Relaxed structures from a DFT study of these cases:
- bulk tetragonal (P4mm) BaTiO3; stress-free
- bulk cubic perovskite SrRuO3; stress-free
- a shorted capacitor of tetragonal (P4mm) BaTiO3 (001) between SrO-ended SrRuO3(001) electrodes; 25 cation planes thick, ending in TiO2, cubic perovskite SrRuO3 strained to fit the film, abrupt single-domain model

They can include metastable forms, forms that only their symmetry keeps from distorting, and reference structures, such as a clean host or a free molecule. Many lattices were held, and may come from another functional. Learned potentials proposed many of the starting structures, and made any amorphous part.

A periodic stack of film and electrode (12 Ba, 48 O, 3 Ru, 4 Sr and 13 Ti atoms), relaxed in r2SCAN+rVV10 with its third lattice vector free:
80
Lattice="3.9652 0 0 0 3.9652 0 0 0 63.9623" pbc="T T T"
Ba 0 0 0
O 1.983 0 1.964
O 0 1.983 1.964
Ti 1.983 1.983 2.07
O 1.983 1.983 3.94
Ba 0 0 4.032
O 1.983 0 6.004
O 0 1.983 6.004
Ti 1.983 1.983 6.113
O 1.983 1.983 7.98
Ba 0 0 8.07
O 1.983 0 10.045
O 0 1.983 10.045
Ti 1.983 1.983 10.154
O 1.983 1.983 12.022
Ba 0 0 12.111
O 1.983 0 14.084
O 0 1.983 14.084
Ti 1.983 1.983 14.193
Ba 0 0 16.149
O 1.983 1.983 16.06
O 1.983 0 18.124
O 0 1.983 18.124
Ti 1.983 1.983 18.233
O 1.983 1.983 20.1
Ba 0 0 20.188
O 1.983 0 22.161
O 0 1.983 22.161
Ti 1.983 1.983 22.269
O 1.983 1.983 24.135
Ba 0 0 24.224
O 1.983 0 26.197
O 0 1.983 26.197
Ti 1.983 1.983 26.306
O 1.983 1.983 28.172
Ba 0 0 28.261
O 1.983 0 30.231
O 0 1.983 30.231
Ti 1.983 1.983 30.339
O 1.983 1.983 32.205
Ba 0 0 32.294
O 1.983 0 34.265
O 0 1.983 34.265
Ti 1.983 1.983 34.373
O 1.983 1.983 36.239
Ba 0 0 36.327
O 1.983 0 38.297
O 0 1.983 38.297
Ti 1.983 1.983 38.406
O 1.983 1.983 40.272
Ba 0 0 40.361
O 1.983 0 42.328
O 0 1.983 42.328
Ti 1.983 1.983 42.434
O 1.983 1.983 44.301
Ba 0 0 44.398
O 1.983 0 46.373
O 0 1.983 46.373
Ti 1.983 1.983 46.443
O 1.983 1.983 48.271
Sr 0 0 48.369
O 1.983 0 50.213
O 0 1.983 50.213
Ru 1.983 1.983 50.268
Sr 0 0 52.239
O 1.983 1.983 52.21
O 1.983 0 54.139
O 0 1.983 54.139
Ru 1.983 1.983 54.155
Sr 0 0 56.118
O 1.983 1.983 56.078
O 1.983 0 58.016
O 0 1.983 58.016
Ru 1.983 1.983 58.056
O 1.983 1.983 59.975
Sr 0 0 60.061
O 1.983 0 61.865
O 0 1.983 61.865
Ti 1.983 1.983 61.978
O 1.983 1.983 63.865
